Relaxed structures from a DFT study of these cases:
- an O vacancy with added S near the interface of amorphous HfO2 on amorphous In2O3
- an O vacancy near the interface of amorphous HfO2 on amorphous In2O3

They can include metastable forms and reference structures, such as a clean host or a free molecule. Learned potentials proposed many of the starting structures, and made any amorphous part.

A periodic cell (Hf40In52O157S, charge +1, net moment 1 μB), relaxed in HSE06:
250
Lattice="11 0 0 0 11 0 0 0 26.2338" pbc="T T T"
O 10.884 9.502 0.024
Hf 5.504 5.552 0.331
O 9.522 7.199 0.335
Hf 7.718 8.13 0.255
O 5.796 9.482 0.288
O 10.985 4.54 0.376
O 3.813 6.498 0.55
O 1.038 0.867 0.568
In 1.751 5.696 0.648
In 9.837 0.235 0.662
O 7.738 0.844 0.746
O 2.703 3.689 0.993
O 2.75 9.725 1.108
In 5.72 0.375 1.39
In 0.744 2.905 1.393
In 4.25 8.338 1.414
O 3.776 1.31 1.598
O 6.435 7.194 1.635
O 8.617 9.345 1.719
O 9.879 1.99 1.919
In 10.686 8.352 1.926
In 7.925 2.892 2.024
O 5.553 4.653 2.1
O 1.461 7.27 2.095
In 2.091 0.189 2.441
O 6.104 2.058 2.62
In 4.185 3.116 2.677
O 0.96 4.783 2.869
O 8.268 4.777 2.92
O 0.181 10.2 3.043
O 5.592 10.257 3.248
O 1.327 1.99 3.283
In 6.553 5.941 3.423
O 4.155 7.636 3.403
In 7.416 9.25 3.363
In 10.118 5.378 3.596
In 2.322 6.523 3.802
O 10.045 7.483 3.792
In 10.257 1.545 3.947
O 8.22 2.109 4.128
O 3.468 4.562 4.144
O 7.166 7.596 4.462
O 2.611 10.627 4.501
In 6.294 1.03 4.563
O 4.326 2.065 4.641
In 1.571 3.66 4.613
O 10.433 3.504 4.833
In 4.141 9.127 4.875
In 0.715 9.644 5.009
O 7.801 10.514 4.953
O 2.159 8.123 5.311
O 6.367 5.041 5.406
O 1.274 5.643 5.539
In 8.228 3.621 5.579
O 9.152 5.516 5.622
O 10.632 0.514 5.676
In 8.912 7.541 5.667
In 4.735 3.777 5.806
In 3.138 0.945 6.112
O 4.991 10.734 6.2
O 6.632 2.412 6.253
O 1.767 2.604 6.395
O 10.273 8.97 6.458
O 4.548 7.97 6.653
In 8.892 10.629 6.656
In 10.728 4.939 6.889
In 2.558 6.793 6.987
In 5.946 6.389 7.126
O 4.111 5.268 7.205
O 7.494 7.894 7.172
In 0.273 1.639 7.501
O 4.14 2.414 7.465
O 9.577 3.174 7.458
O 1.816 10.979 7.573
In 5.919 1.434 7.918
In 5.621 9.404 7.884
O 1.477 5.055 8.105
O 7.309 10.81 8.101
O 9.934 6.427 8.201
O 10.02 0.184 8.357
In 2.913 3.693 8.549
In 0.273 9.356 8.475
O 7.202 5.208 8.627
O 1.58 7.746 8.554
O 4.625 0.031 9.079
In 8.173 7.223 9.072
O 5.866 7.765 9.147
O 1.439 2.239 9.335
In 8.678 3.588 9.37
In 2.58 0.429 9.569
O 6.531 2.432 9.647
In 0.51 6.133 9.578
O 9.488 8.888 9.65
In 8.579 10.859 9.99
O 3.996 4.349 10.142
O 10.401 4.437 10.102
In 5.992 4.522 10.21
O 1.19 10.079 10.262
O 9.266 1.874 10.621
In 5.514 0.9 10.923
O 6.626 10.09 10.93
In 0.346 2.912 11.112
O 7.864 7.349 11.186
In 5.619 8.069 11.195
O 3.508 1.423 11.294
O 7.783 4.318 11.339
O 0.374 7.137 11.358
O 3.503 7.478 11.487
In 1.84 8.649 11.596
O 1.686 4.661 11.673
O 5.695 5.969 11.742
In 9.627 8.293 11.782
In 3.631 5.434 11.995
O 9.036 10.318 12.04
In 8.283 2.65 12.448
O 6.702 1.286 12.538
S 3.486 10.29 12.51
O 0.921 1.621 12.75
In 7.609 5.924 12.769
O 10.233 3.703 12.921
In 0.19 5.534 12.906
In 2.971 2.4 13.149
O 4.51 3.733 13.116
O 5.822 8.709 13.249
O 0.247 9.031 13.203
In 7.183 10.338 13.179
O 9.477 6.818 13.388
In 10.468 10.963 13.374
O 9.265 1.575 14.002
O 7.274 3.626 14.233
O 3.99 6.066 14.204
O 1.655 3.898 14.3
Hf 0.145 2.639 14.601
O 6.57 6.22 14.6
O 8.865 9.361 14.63
O 0.807 6.433 14.701
In 2.352 10.516 14.745
O 3.593 1.253 14.781
Hf 5.412 4.351 14.826
Hf 4.895 7.924 14.866
O 6.958 0.334 15.14
O 0.542 0.534 15.121
Hf 10.521 8.059 15.07
Hf 2.459 5.524 15.534
Hf 7.989 2.206 15.611
O 1.36 8.862 15.574
O 4.119 9.735 15.646
O 9.72 3.584 15.68
O 3.673 3.923 15.969
O 6.431 8.436 15.951
Hf 5.009 0.639 16.155
O 5.963 2.585 16.248
O 9.293 6.442 16.252
O 3.418 7.218 16.363
Hf 8.157 10.04 16.48
O 9.198 0.803 16.572
O 0.949 2.435 16.607
Hf 7.323 6.778 16.57
O 5.835 5.33 16.742
O 10.118 9.261 16.86
Hf 9.47 4.661 17.325
Hf 0.153 0.763 17.39
O 1.788 5.04 17.38
Hf 2.223 8.474 17.382
O 8.095 3.176 17.5
O 6.304 10.676 17.473
O 3.748 1.072 17.636
Hf 2.636 3.106 17.642
O 7.957 8.318 17.832
O 1.57 10.385 17.821
Hf 6.312 3.941 18.035
O 0.682 7.433 18.102
O 7.757 5.556 18.303
O 4.472 3.37 18.559
O 10.688 4.397 18.804
Hf 9.951 8.58 18.84
O 8.553 10.355 18.792
O 1.577 1.638 18.934
O 10.157 1.516 19.039
O 3.229 9.014 19.108
Hf 6.634 9.64 19.12
Hf 2.993 0.11 19.364
Hf 1.27 5.784 19.391
O 5.902 7.797 19.362
O 2.206 3.859 19.623
O 3.18 6.287 19.582
O 9.083 7.181 19.956
O 5.013 10.611 19.962
Hf 0.314 2.874 20.139
O 6.173 4.439 20.101
Hf 7.181 6.376 20.281
O 10.541 9.869 20.259
Hf 9.008 0.551 20.433
Hf 4.158 3.598 20.535
Hf 4.07 7.689 20.504
O 7.259 1.754 20.611
O 0.528 7.397 20.62
O 3.739 1.634 20.777
O 7.27 10.192 21.045
O 0.352 4.864 21.172
O 1.98 10.693 21.207
O 9.663 2.408 21.343
O 8.486 5.083 21.308
O 5.498 6.668 21.524
Hf 5.694 0.713 21.561
Hf 0.884 9.053 21.749
Hf 7.481 3.45 21.848
Hf 9.951 6.487 21.86
O 1.167 2.421 21.983
O 3.26 4.662 21.965
O 7.831 7.525 22.045
O 2.813 8.041 22.043
O 5.425 2.796 22.157
O 9.37 0.064 22.385
O 10.039 8.47 22.655
O 4.297 10.9 22.747
Hf 2.533 1.028 22.813
Hf 8.081 9.513 22.897
Hf 1.378 4.402 23.004
O 6.48 4.771 23.177
O 0.717 6.422 23.158
Hf 10.279 1.719 23.291
Hf 6.482 6.792 23.419
O 6.818 0.284 23.501
O 8.264 2.74 23.517
Hf 4.466 4.372 23.629
O 6.173 8.82 23.638
O 0.873 0.54 23.816
O 3.042 2.789 23.814
O 1.16 8.984 23.845
O 9.298 6.224 23.944
O 10.816 3.589 23.978
O 4.583 6.411 24.021
Hf 2.619 7.273 24.028
O 2.542 5.191 24.469
Hf 5.036 10.275 24.562
Hf 10.474 7.843 24.725
O 8.577 8.964 24.812
O 3.172 0.433 24.881
O 3.508 8.91 24.924
O 9.4 1.064 25.022
Hf 7.475 1.716 25.104
In 9.435 4.626 25.267
O 6.9 6.543 25.442
O 4.992 3.897 25.535
Hf 1.773 10.12 25.535
O 5.514 1.118 25.575
O 1.253 7.28 25.603
In 3.569 2.254 25.881
O 7.902 3.514 26.159

A periodic cell (Hf40In52O157S, charge +1, net moment 1 μB), relaxed in HSE06:
250
Lattice="11 0 0 0 11 0 0 0 26.2338" pbc="T T T"
O 10.881 9.492 0.027
Hf 5.512 5.539 0.337
O 9.519 7.183 0.327
Hf 7.716 8.119 0.256
O 5.791 9.469 0.288
O 10.981 4.533 0.393
O 3.818 6.483 0.544
O 1.041 0.855 0.564
In 9.83 0.224 0.652
O 7.735 0.836 0.742
In 1.752 5.687 0.657
O 2.704 3.679 0.993
O 2.747 9.719 1.104
In 5.722 0.362 1.392
In 0.75 2.891 1.395
In 4.239 8.326 1.405
O 3.779 1.299 1.6
O 6.45 7.171 1.632
O 8.628 9.336 1.711
O 9.888 1.97 1.911
In 10.7 8.344 1.925
In 7.935 2.873 2.03
O 5.556 4.639 2.104
O 1.477 7.268 2.1
In 2.099 0.177 2.444
O 6.109 2.045 2.619
In 4.19 3.102 2.684
O 8.275 4.75 2.949
O 0.985 4.779 2.875
O 0.195 10.186 3.062
O 5.612 10.242 3.245
O 1.34 1.977 3.28
In 6.559 5.927 3.424
O 4.166 7.619 3.39
In 7.437 9.24 3.361
In 10.136 5.351 3.601
In 2.333 6.505 3.81
O 10.049 7.456 3.771
In 10.272 1.504 3.939
O 8.236 2.07 4.116
O 3.477 4.551 4.153
O 7.177 7.585 4.457
O 2.64 10.606 4.496
In 6.314 1.009 4.559
O 4.34 2.057 4.64
In 1.576 3.644 4.624
O 10.437 3.474 4.8
In 4.172 9.107 4.863
In 0.755 9.632 5.028
O 7.841 10.487 4.955
O 2.188 8.098 5.323
O 6.388 5.035 5.402
In 8.267 3.603 5.557
O 9.188 5.503 5.647
O 1.279 5.622 5.554
In 8.938 7.529 5.635
O 10.664 0.492 5.679
In 4.757 3.769 5.804
In 3.171 0.927 6.106
O 6.655 2.414 6.228
O 5.044 10.735 6.164
O 1.791 2.575 6.393
O 10.314 8.932 6.463
O 4.59 7.962 6.63
In 8.941 10.594 6.658
In 10.748 4.935 6.939
In 2.577 6.766 7.004
In 5.976 6.378 7.119
O 4.143 5.256 7.214
O 7.548 7.871 7.165
O 9.602 3.143 7.442
In 0.306 1.611 7.507
O 4.172 2.396 7.462
O 1.861 10.946 7.565
In 5.958 1.402 7.871
In 5.673 9.379 7.857
O 1.52 5.02 8.115
O 7.362 10.792 8.09
O 10.034 6.415 8.265
O 10.08 0.139 8.365
In 0.306 9.292 8.505
In 2.941 3.65 8.558
O 7.236 5.18 8.611
O 1.63 7.7 8.601
In 8.251 7.171 9.039
O 4.686 10.982 9.003
O 5.884 7.718 9.105
O 1.465 2.206 9.336
In 8.664 3.532 9.351
In 2.643 0.398 9.542
O 6.575 2.432 9.593
In 0.611 6.033 9.674
O 9.505 8.876 9.671
In 8.63 10.835 9.989
O 10.4 4.355 10.065
O 3.998 4.338 10.16
In 5.996 4.527 10.182
O 1.247 10.076 10.281
O 9.263 1.836 10.624
In 5.569 0.875 10.843
O 6.64 10.06 10.893
In 0.34 2.855 11.103
O 7.872 7.26 11.129
In 5.75 8.058 11.146
O 3.609 1.316 11.194
O 7.746 4.3 11.359
O 0.302 7.151 11.376
O 3.497 7.572 11.38
O 1.641 4.836 11.546
O 5.64 5.97 11.714
In 1.693 8.666 11.671
In 9.556 8.264 11.812
In 3.617 5.395 12.029
O 9.004 10.293 12.065
In 8.272 2.628 12.441
O 6.686 1.26 12.514
O 1.044 1.682 12.75
In 7.547 5.916 12.785
O 10.227 3.671 12.884
In 0.158 5.517 12.93
S 3.573 9.544 12.935
In 3.095 2.187 13.009
O 4.459 3.693 13.14
O 6.1 8.517 13.222
In 7.135 10.322 13.171
O 0.169 8.982 13.262
O 9.415 6.78 13.407
In 10.251 10.809 13.635
O 9.263 1.584 14.007
O 3.917 6.09 14.133
O 7.244 3.562 14.24
O 1.591 3.995 14.261
Hf 0.184 2.641 14.552
O 6.509 6.13 14.614
O 3.665 1.067 14.661
O 0.753 6.421 14.731
O 8.865 9.382 14.656
Hf 4.794 7.958 14.788
In 2.289 10.452 14.845
Hf 5.394 4.287 14.852
O 6.936 0.312 15.145
O 0.531 0.53 15.13
Hf 10.476 7.981 15.138
Hf 2.426 5.502 15.513
Hf 7.984 2.187 15.622
O 1.287 8.809 15.639
O 9.729 3.564 15.674
O 3.627 3.881 15.948
O 6.363 8.43 15.897
O 3.995 9.698 15.93
Hf 4.987 0.598 16.202
O 9.218 6.442 16.248
O 5.94 2.562 16.266
O 3.437 7.174 16.329
Hf 8.12 10.021 16.515
O 9.195 0.77 16.57
O 0.973 2.427 16.578
Hf 7.227 6.774 16.565
O 5.783 5.288 16.762
O 10.06 9.208 16.885
Hf 9.442 4.659 17.303
Hf 0.154 0.788 17.406
O 1.777 5.046 17.375
Hf 2.307 8.486 17.366
O 8.085 3.165 17.495
O 6.301 10.685 17.497
O 3.712 1.109 17.631
Hf 2.618 3.116 17.652
O 7.879 8.308 17.829
O 1.562 10.393 17.815
Hf 6.301 3.92 18.055
O 0.718 7.455 18.102
O 7.718 5.547 18.3
O 4.451 3.379 18.57
O 10.665 4.41 18.786
O 8.54 10.334 18.804
O 1.546 1.649 18.94
Hf 9.971 8.568 18.858
O 10.129 1.532 19.037
Hf 6.617 9.63 19.144
O 3.212 9.024 19.15
Hf 2.969 0.118 19.376
Hf 1.252 5.798 19.37
O 5.867 7.798 19.383
O 2.181 3.869 19.629
O 3.167 6.284 19.578
O 9.062 7.177 19.947
O 5.001 10.645 19.948
Hf 0.286 2.895 20.142
O 6.158 4.431 20.114
Hf 7.164 6.369 20.274
O 10.541 9.882 20.26
Hf 8.992 0.553 20.432
Hf 4.135 3.606 20.542
Hf 4.048 7.674 20.522
O 7.245 1.756 20.608
O 0.496 7.412 20.609
O 3.709 1.644 20.787
O 7.248 10.194 21.054
O 0.327 4.875 21.168
O 1.966 10.699 21.211
O 9.642 2.416 21.345
O 8.466 5.085 21.309
O 5.485 6.653 21.529
Hf 5.678 0.72 21.563
Hf 0.872 9.057 21.755
Hf 7.466 3.451 21.852
Hf 9.933 6.49 21.859
O 1.146 2.43 21.984
O 3.242 4.672 21.971
O 7.818 7.529 22.041
O 2.789 8.038 22.052
O 5.409 2.796 22.159
O 9.356 0.068 22.382
O 10.027 8.474 22.655
O 4.285 10.896 22.744
Hf 2.522 1.035 22.813
Hf 8.07 9.515 22.903
Hf 1.36 4.409 23.004
O 6.468 4.766 23.184
O 0.704 6.427 23.157
Hf 10.267 1.725 23.29
Hf 6.473 6.788 23.417
O 6.806 0.283 23.505
O 8.251 2.736 23.518
Hf 4.451 4.375 23.634
O 6.164 8.816 23.639
O 0.861 0.543 23.813
O 3.031 2.791 23.815
O 9.287 6.223 23.94
O 1.148 8.985 23.852
O 10.802 3.594 23.984
O 4.571 6.412 24.018
Hf 2.608 7.271 24.037
O 2.528 5.189 24.472
Hf 5.029 10.273 24.561
Hf 10.467 7.839 24.724
O 8.572 8.962 24.814
O 3.166 0.434 24.876
O 3.5 8.909 24.926
O 9.391 1.062 25.019
Hf 7.466 1.717 25.107
In 9.432 4.638 25.284
O 6.895 6.537 25.436
O 4.99 3.89 25.533
Hf 1.768 10.124 25.537
O 5.509 1.111 25.578
O 1.243 7.268 25.608
In 3.569 2.248 25.883
O 7.9 3.514 26.168

A periodic cell (Hf40In52O157S), relaxed in HSE06:
250
Lattice="11 0 0 0 11 0 0 0 26.2338" pbc="T T T"
O 10.881 9.5 0.029
Hf 7.72 8.129 0.245
Hf 5.539 5.536 0.349
O 9.523 7.177 0.307
O 5.801 9.474 0.285
O 0.001 4.547 0.395
O 3.848 6.488 0.543
In 9.841 0.237 0.644
O 1.049 0.855 0.577
In 1.781 5.695 0.607
O 7.743 0.85 0.746
O 2.715 3.684 0.997
O 2.757 9.708 1.109
In 5.731 0.363 1.396
In 0.762 2.907 1.421
In 4.263 8.327 1.417
O 3.783 1.296 1.605
O 6.475 7.169 1.64
O 8.637 9.329 1.708
O 9.9 1.973 1.914
In 10.706 8.328 1.921
In 7.942 2.867 2.038
O 5.563 4.636 2.116
O 1.478 7.235 2.092
In 2.106 0.166 2.45
O 6.113 2.042 2.627
In 4.195 3.093 2.695
O 0.992 4.749 2.894
O 8.292 4.746 2.938
O 0.206 10.163 3.064
O 5.628 10.225 3.233
O 1.35 1.96 3.292
In 6.578 5.908 3.438
O 4.175 7.602 3.393
In 7.449 9.213 3.359
In 10.148 5.33 3.622
In 2.338 6.473 3.804
O 10.051 7.437 3.769
In 10.275 1.479 3.94
O 8.239 2.051 4.114
O 3.482 4.527 4.165
O 7.186 7.566 4.466
O 2.648 10.578 4.499
In 6.322 0.981 4.563
O 4.348 2.029 4.643
In 1.576 3.622 4.649
O 10.436 3.441 4.797
In 4.179 9.072 4.884
O 7.857 10.468 4.946
In 0.765 9.603 5.032
O 2.201 8.064 5.316
O 6.41 4.997 5.408
In 8.281 3.566 5.579
O 1.27 5.597 5.562
O 10.671 0.466 5.677
O 9.204 5.473 5.661
In 8.949 7.5 5.65
In 4.777 3.732 5.812
In 3.18 0.893 6.111
O 6.664 2.37 6.24
O 5.051 10.692 6.163
O 1.8 2.547 6.408
O 10.325 8.906 6.456
O 4.601 7.919 6.649
In 8.95 10.557 6.658
In 10.747 4.921 6.986
In 2.592 6.731 7.004
O 4.153 5.213 7.206
In 5.992 6.329 7.156
O 7.562 7.837 7.173
O 9.605 3.103 7.427
In 0.309 1.575 7.512
O 4.182 2.348 7.461
O 1.863 10.916 7.564
In 5.958 1.348 7.881
In 5.692 9.315 7.889
O 1.542 5.003 8.122
O 7.364 10.741 8.079
O 10.05 6.431 8.272
O 10.08 0.104 8.366
In 0.315 9.261 8.527
In 2.944 3.603 8.554
O 7.252 5.118 8.601
O 1.64 7.681 8.576
O 4.678 10.914 9.002
In 8.249 7.14 9.071
O 5.935 7.638 9.117
O 1.463 2.168 9.335
In 8.674 3.455 9.348
In 2.636 0.358 9.548
O 6.603 2.341 9.604
In 0.64 6.029 9.685
O 9.527 8.846 9.676
O 10.417 4.33 9.967
In 8.606 10.778 9.992
O 4.036 4.252 10.137
In 6.027 4.447 10.187
O 1.289 10.003 10.311
O 9.299 1.774 10.63
In 5.571 0.747 10.857
O 6.657 9.953 10.863
In 0.356 2.9 11.093
O 3.629 1.333 11.151
O 7.924 7.245 11.158
O 3.554 7.348 11.238
In 5.672 7.942 11.183
O 7.813 4.217 11.308
O 0.404 7.144 11.399
O 1.63 4.743 11.525
In 1.932 8.554 11.638
O 5.73 5.848 11.751
In 9.643 8.252 11.812
In 3.634 5.372 11.951
O 9.033 10.28 12.062
In 8.255 2.543 12.426
O 6.702 1.138 12.504
O 1.002 1.627 12.739
In 7.662 5.84 12.742
O 10.229 3.672 12.858
In 3.128 2.107 12.995
In 0.219 5.508 12.967
S 3.456 9.799 13.026
O 4.378 3.709 13.144
O 5.987 8.515 13.235
In 7.203 10.221 13.229
In 10.534 0.006 13.287
O 0.143 9.031 13.273
O 9.493 6.763 13.391
O 9.278 1.558 13.995
O 7.171 3.459 14.153
O 4.012 6.124 14.195
O 1.527 4.048 14.286
Hf 0.132 2.685 14.588
O 6.761 5.994 14.605
O 0.814 6.524 14.706
O 8.726 9.274 14.709
O 3.623 1.235 14.792
Hf 5.39 4.345 14.81
Hf 4.631 8.106 14.791
In 2.251 10.578 14.953
O 0.465 0.587 15.136
Hf 10.477 8.074 15.096
O 6.911 0.357 15.16
Hf 2.436 5.552 15.521
Hf 7.956 2.225 15.603
O 9.678 3.635 15.638
O 1.263 8.881 15.668
O 6.194 8.391 15.91
O 3.613 3.932 15.958
O 3.935 9.791 16.019
Hf 4.975 0.677 16.232
O 5.929 2.627 16.284
O 9.283 6.52 16.28
O 3.361 7.243 16.337
Hf 7.224 6.813 16.466
Hf 8.122 10.095 16.497
O 9.149 0.856 16.6
O 0.912 2.47 16.61
O 5.746 5.368 16.718
O 10.097 9.404 16.906
Hf 9.434 4.729 17.292
Hf 0.099 0.795 17.405
O 1.745 5.093 17.374
Hf 2.26 8.546 17.39
O 8.062 3.246 17.469
O 6.289 10.722 17.498
Hf 2.593 3.159 17.644
O 3.72 1.189 17.685
O 7.886 8.378 17.764
O 1.587 10.47 17.804
Hf 6.27 4 18.011
O 0.676 7.514 18.134
O 7.691 5.619 18.258
O 4.422 3.477 18.563
O 10.636 4.455 18.8
Hf 9.922 8.624 18.815
O 8.514 10.378 18.832
O 1.52 1.685 18.958
O 10.104 1.563 19.051
Hf 6.603 9.67 19.132
O 3.175 9.066 19.185
Hf 2.953 0.17 19.378
Hf 1.229 5.836 19.375
O 5.865 7.838 19.38
O 2.158 3.909 19.632
O 3.151 6.315 19.581
O 9.056 7.212 19.93
O 4.991 10.685 19.946
Hf 0.268 2.93 20.14
O 6.163 4.464 20.098
Hf 7.162 6.401 20.244
O 10.537 9.897 20.243
Hf 8.975 0.588 20.444
Hf 4.123 3.655 20.533
Hf 4.043 7.705 20.514
O 7.236 1.786 20.621
O 0.508 7.415 20.651
O 3.703 1.691 20.788
O 7.226 10.227 21.067
O 0.311 4.901 21.186
O 1.952 10.743 21.226
O 8.454 5.123 21.302
O 9.627 2.455 21.356
O 5.485 6.673 21.516
Hf 5.662 0.756 21.556
Hf 0.863 9.088 21.741
Hf 7.46 3.486 21.848
Hf 9.923 6.522 21.853
O 1.129 2.461 21.996
O 3.225 4.702 21.982
O 7.815 7.565 22.034
O 2.793 8.07 22.05
O 5.4 2.839 22.156
O 9.357 0.094 22.386
O 10.025 8.504 22.653
Hf 2.505 1.063 22.822
O 4.281 10.934 22.75
Hf 8.063 9.541 22.9
Hf 1.346 4.436 23.013
O 6.465 4.789 23.194
O 0.69 6.452 23.186
Hf 10.259 1.761 23.292
Hf 6.467 6.81 23.398
O 6.804 0.306 23.521
O 8.236 2.756 23.517
Hf 4.448 4.396 23.633
O 6.163 8.838 23.642
O 0.852 0.581 23.83
O 3.027 2.815 23.826
O 1.149 9.018 23.841
O 9.276 6.248 23.934
O 10.787 3.627 23.996
O 4.56 6.436 23.99
Hf 2.612 7.302 24.021
O 2.519 5.217 24.493
Hf 5.031 10.297 24.558
Hf 10.474 7.858 24.71
O 8.577 8.984 24.813
O 3.162 0.447 24.886
O 3.507 8.928 24.917
O 9.388 1.092 25.024
Hf 7.465 1.742 25.108
In 9.433 4.684 25.308
O 6.886 6.557 25.428
O 4.993 3.906 25.531
Hf 1.773 10.125 25.545
O 5.509 1.129 25.591
O 1.262 7.322 25.61
In 3.572 2.258 25.889
O 7.897 3.543 26.178

A periodic cell (Hf40In52O157S), relaxed in HSE06:
250
Lattice="11 0 0 0 11 0 0 0 26.2338" pbc="T T T"
O 10.882 9.51 0.036
Hf 7.719 8.144 0.246
Hf 5.543 5.543 0.346
O 9.521 7.181 0.303
O 5.806 9.484 0.283
O 10.998 4.556 0.409
O 3.852 6.495 0.54
In 9.838 0.244 0.64
O 1.055 0.86 0.58
In 1.783 5.7 0.602
O 7.743 0.862 0.747
O 2.717 3.691 0.997
O 2.761 9.71 1.115
In 5.733 0.37 1.395
In 0.767 2.912 1.425
In 4.272 8.333 1.415
O 3.784 1.301 1.605
O 6.479 7.181 1.644
O 8.645 9.335 1.706
O 9.909 1.975 1.913
In 10.71 8.33 1.921
In 7.948 2.864 2.035
O 5.564 4.64 2.112
O 1.478 7.231 2.095
In 2.113 0.167 2.455
O 6.116 2.046 2.629
In 4.199 3.095 2.693
O 1.004 4.744 2.902
O 8.295 4.738 2.948
O 0.213 10.162 3.073
O 5.632 10.217 3.221
O 1.357 1.956 3.296
In 6.58 5.907 3.434
O 4.18 7.592 3.385
In 7.45 9.202 3.351
In 10.157 5.319 3.619
In 2.344 6.464 3.802
O 10.05 7.424 3.758
In 10.283 1.462 3.935
O 8.25 2.038 4.105
O 3.489 4.523 4.167
O 7.188 7.561 4.468
O 2.66 10.566 4.494
In 6.331 0.969 4.552
O 4.346 2.023 4.633
In 1.585 3.613 4.656
O 10.446 3.428 4.793
In 4.191 9.06 4.874
O 7.878 10.459 4.927
In 0.784 9.594 5.038
O 2.212 8.049 5.319
O 6.417 4.992 5.398
In 8.293 3.556 5.565
O 1.279 5.584 5.569
In 8.961 7.487 5.634
O 10.685 0.455 5.678
O 9.217 5.46 5.664
In 4.792 3.72 5.802
In 3.195 0.88 6.1
O 5.074 10.687 6.133
O 6.671 2.37 6.22
O 1.81 2.541 6.425
O 10.343 8.883 6.452
O 4.62 7.909 6.628
In 8.971 10.536 6.642
In 10.758 4.895 6.987
In 2.601 6.712 7.006
In 6.002 6.314 7.137
O 4.161 5.196 7.203
O 7.589 7.818 7.168
O 4.2 2.326 7.441
O 9.618 3.07 7.418
In 0.319 1.543 7.515
O 1.877 10.887 7.541
In 5.974 1.319 7.846
In 5.728 9.297 7.861
O 7.386 10.725 8.034
O 1.549 4.982 8.128
O 10.083 6.411 8.274
O 10.102 0.06 8.368
In 2.934 3.561 8.513
In 0.316 9.211 8.538
O 7.263 5.08 8.579
O 1.661 7.651 8.595
O 4.694 10.886 8.955
In 8.277 7.094 9.051
O 5.928 7.59 9.061
O 1.482 2.119 9.339
In 8.679 3.41 9.335
In 2.655 0.298 9.517
O 6.618 2.302 9.577
In 0.649 5.991 9.706
O 9.543 8.805 9.693
O 10.419 4.288 9.952
In 8.623 10.738 9.985
O 4.038 4.142 10.122
In 6.028 4.402 10.149
O 1.319 9.953 10.322
O 9.312 1.734 10.624
O 6.697 9.935 10.748
In 5.614 0.707 10.819
In 0.362 2.862 11.085
O 7.915 7.179 11.12
In 5.718 7.902 11.099
O 3.65 1.161 11.166
O 3.586 7.292 11.224
O 7.799 4.168 11.288
O 0.398 7.116 11.425
O 1.606 4.716 11.508
In 1.964 8.495 11.631
O 5.714 5.798 11.718
In 9.611 8.204 11.832
In 3.62 5.275 11.904
O 9.032 10.248 12.077
In 8.273 2.519 12.417
O 6.713 1.118 12.497
O 1.016 1.586 12.739
In 7.61 5.771 12.743
O 10.225 3.62 12.841
In 3.154 1.986 12.968
In 0.181 5.478 12.979
O 4.41 3.572 13.094
O 6.105 8.503 13.108
S 3.5 9.576 13.158
O 0.093 8.989 13.318
In 7.237 10.244 13.289
In 10.541 10.978 13.297
O 9.415 6.686 13.374
O 9.261 1.533 14.006
O 3.9 5.895 14.079
O 7.205 3.582 14.169
O 1.473 4.057 14.281
O 6.452 6.169 14.517
Hf 4.864 7.694 14.538
Hf 0.127 2.658 14.597
O 0.735 6.507 14.737
O 3.664 1.162 14.769
Hf 5.3 4.258 14.801
O 8.686 9.269 14.753
In 2.267 10.522 14.969
O 0.486 0.568 15.14
Hf 10.457 8.088 15.148
O 6.902 0.372 15.185
Hf 2.37 5.551 15.518
Hf 7.938 2.239 15.601
O 9.678 3.63 15.639
O 1.222 8.883 15.723
O 3.565 3.906 15.948
O 6.069 8.387 15.896
O 3.383 7.261 16.145
O 9.191 6.51 16.24
Hf 4.925 0.645 16.304
O 5.909 2.641 16.268
O 3.743 9.953 16.391
Hf 7.181 6.872 16.514
Hf 8.128 10.131 16.542
O 9.154 0.887 16.611
O 0.913 2.472 16.609
O 5.757 5.358 16.68
O 10.057 9.37 16.939
Hf 9.407 4.739 17.279
Hf 2.392 8.592 17.339
Hf 0.097 0.815 17.44
O 1.751 5.117 17.385
O 8.048 3.256 17.466
O 6.312 10.766 17.533
O 3.699 1.289 17.744
Hf 2.577 3.163 17.672
O 7.8 8.399 17.753
O 1.482 10.432 17.942
Hf 6.259 4.022 18.009
O 0.719 7.525 18.12
O 7.664 5.643 18.264
O 4.401 3.576 18.561
O 10.621 4.488 18.783
Hf 10.039 8.639 18.88
O 8.532 10.37 18.853
O 1.49 1.71 18.971
O 10.079 1.598 19.06
O 3.176 9.062 19.22
Hf 6.609 9.678 19.153
Hf 2.926 0.175 19.389
Hf 1.226 5.874 19.35
O 5.847 7.851 19.399
O 2.137 3.928 19.644
O 3.157 6.313 19.592
O 9.04 7.261 19.92
O 4.982 10.71 19.941
Hf 0.246 2.97 20.145
O 6.168 4.479 20.105
Hf 7.155 6.42 20.252
O 10.543 9.954 20.302
Hf 8.967 0.607 20.454
Hf 4.109 3.692 20.535
Hf 4.032 7.711 20.53
O 7.228 1.807 20.625
O 0.469 7.485 20.616
O 3.695 1.723 20.786
O 7.214 10.251 21.078
O 0.298 4.948 21.179
O 1.961 10.767 21.242
O 8.453 5.152 21.304
O 9.612 2.489 21.364
Hf 5.644 0.786 21.544
O 5.487 6.679 21.529
Hf 7.457 3.508 21.847
Hf 0.87 9.121 21.769
Hf 9.912 6.559 21.852
O 1.117 2.497 21.999
O 3.218 4.732 21.989
O 7.815 7.589 22.039
O 2.781 8.084 22.064
O 5.391 2.868 22.157
O 9.335 0.132 22.403
O 10.021 8.537 22.667
Hf 2.501 1.095 22.828
O 4.279 10.963 22.755
Hf 8.056 9.57 22.912
Hf 1.334 4.472 23.007
O 6.468 4.806 23.203
O 0.689 6.493 23.172
Hf 10.253 1.794 23.297
Hf 6.469 6.826 23.403
O 6.802 0.321 23.539
O 8.227 2.776 23.521
Hf 4.448 4.413 23.632
O 6.159 8.854 23.645
O 0.845 0.607 23.824
O 3.028 2.837 23.831
O 9.276 6.272 23.933
O 1.151 9.043 23.859
O 10.78 3.664 23.998
O 4.56 6.452 23.999
Hf 2.614 7.321 24.034
O 2.507 5.237 24.496
Hf 5.032 10.319 24.557
Hf 10.472 7.88 24.715
O 8.575 9.008 24.823
O 3.158 0.465 24.887
O 3.51 8.945 24.925
O 9.391 1.124 25.033
Hf 7.464 1.761 25.11
In 9.43 4.716 25.322
O 6.89 6.569 25.431
O 4.992 3.919 25.53
O 5.506 1.146 25.598
O 1.256 7.33 25.613
Hf 1.778 10.143 25.558
In 3.575 2.271 25.89
O 7.894 3.566 26.185
